Relaxed structures: Fm-3m CaTe(100) on F-43m CdTe(100)

2 cells of CaTe(100) on 2 of CdTe(100), with [010] along [001]; the film is strained by +2.6% and +2.6% in the plane and −0.8% along its normal. The learned potential PET-MAD placed the film on the substrate, for up to three pairs of terminations. DFT then relaxed up to 6 Å on each side of the interface, with the rest of the substrate held and the rest of the film rigid, and the same atoms of each slab alone.

The interface (12 Ca, 14 Cd and 26 Te atoms), relaxed in r2SCAN+rVV10:
52
Lattice="4.6152 4.6152 0 -4.6152 4.6152 0 0 0 51.84" pbc="T T F"
Cd 2.305 2.304 6.638
Te -0.323 2.311 6.674
Te 0.319 6.923 6.67
Cd 0 0.001 8.35
Cd 0 4.618 8.354
Te -2.309 4.63 10
Te 2.308 4.602 10
Cd -2.308 2.308 11.625
Cd 2.308 2.308 11.625
Te 0 2.308 13.257
Te 0 6.923 13.257
Cd 0 0 14.889
Cd 0 4.615 14.889
Te -2.308 4.615 16.52
Te 2.308 4.615 16.52
Cd -2.308 2.308 18.152
Cd 2.308 2.308 18.152
Te 0 2.308 19.784
Te 0 6.923 19.784
Cd 0 0 21.416
Cd 0 4.615 21.416
Te -2.296 4.612 23.035
Te 2.297 4.614 23.034
Cd -2.305 6.921 24.667
Cd 2.309 6.92 24.671
Te 0.002 2.02 26.285
Te 0.001 7.212 26.284
Cd -0.002 4.616 27.132
Te -2.173 4.616 29.371
Te 2.185 4.615 29.368
Ca 0.007 2.146 29.462
Ca 0.008 7.085 29.461
Ca -2.239 4.617 32.547
Ca 2.257 4.617 32.544
Te 0.009 2.257 32.569
Te 0.009 6.976 32.569
Ca 0.01 2.309 35.705
Te -2.297 4.616 35.705
Te 2.318 4.616 35.705
Ca 0.01 6.924 35.705
Te 0.01 2.309 38.861
Ca -2.297 4.616 38.861
Ca 2.318 4.616 38.861
Te 0.01 6.924 38.861
Ca 0.02 2.313 42.041
Te -2.295 4.618 41.993
Te 2.32 4.618 41.993
Ca 0.02 6.929 42.041
Ca -2.296 4.61 45.061
Ca 2.319 4.61 45.061
Te 0.008 2.3 45.214
Te 0.008 6.916 45.214

The strained slab of Fm-3m CaTe(100) alone (12 Ca and 12 Te atoms), relaxed in r2SCAN+rVV10:
24
Lattice="4.6152 4.6152 0 -4.6152 4.6152 0 0 0 30.24" pbc="T T F"
Te -2.293 4.615 7.191
Te 2.321 4.615 7.191
Ca 0.017 2.306 7.347
Ca 0.014 6.921 7.346
Te 0.013 2.308 10.412
Ca -2.292 4.616 10.36
Ca 2.322 4.616 10.359
Te 0.014 6.924 10.411
Ca 0.012 2.309 13.541
Te -2.295 4.617 13.541
Te 2.32 4.617 13.541
Ca 0.012 6.924 13.541
Te 0.012 2.309 16.697
Ca -2.295 4.617 16.697
Ca 2.32 4.617 16.697
Te 0.012 6.924 16.697
Te -2.292 4.619 19.829
Te 2.323 4.619 19.829
Ca 0.022 2.314 19.876
Ca 0.022 6.929 19.876
Ca -2.294 4.611 22.897
Ca 2.321 4.611 22.897
Te 0.01 2.301 23.05
Te 0.01 6.916 23.05

The interface (12 Ca, 14 Cd and 26 Te atoms), relaxed in r2SCAN+rVV10:
52
Lattice="4.6152 4.6152 0 -4.6152 4.6152 0 0 0 56" pbc="T T F"
Te -0.024 2.299 7.004
Cd 0.002 0.595 9.074
Cd 0.013 4.02 9.065
Te -2.304 4.622 10.588
Te 2.309 4.622 10.6
Cd -2.283 6.926 12.244
Cd 2.286 6.935 12.246
Te 0 2.308 13.866
Te 0 6.923 13.866
Cd 0 0 15.498
Cd 0 4.615 15.498
Te -2.308 4.615 17.13
Te 2.308 4.615 17.13
Cd -2.308 2.308 18.761
Cd 2.308 2.308 18.761
Te 0 2.308 20.393
Te 0 6.923 20.393
Cd 0 0 22.025
Cd 0 4.615 22.025
Te -2.308 4.615 23.656
Te 2.308 4.615 23.656
Cd 2.306 2.322 25.275
Cd 2.303 6.907 25.276
Te -0.002 2.3 26.915
Te -0.004 6.919 26.918
Cd -4.081 4.612 28.468
Cd -0.536 4.609 28.462
Te -2.306 4.581 30.505
Te 0.112 4.552 33.198
Te 4.499 4.552 33.196
Ca -2.31 2.321 33.254
Ca -2.309 6.785 33.252
Ca 0.02 4.553 36.345
Ca -0.027 9.168 36.344
Te -2.311 6.835 36.362
Te 2.304 6.886 36.362
Te -0.003 4.556 39.503
Ca -2.311 6.863 39.503
Ca 2.304 6.863 39.503
Te -0.003 9.171 39.503
Ca -0.003 4.556 42.659
Te -2.311 6.863 42.659
Te 2.304 6.863 42.659
Ca -0.003 9.171 42.659
Te -0.001 4.558 45.791
Ca -2.301 6.868 45.838
Ca 2.314 6.868 45.838
Te -0.001 9.173 45.791
Ca -0.002 4.55 48.859
Ca -0.002 9.165 48.859
Te -2.314 6.855 49.012
Te 2.301 6.855 49.012
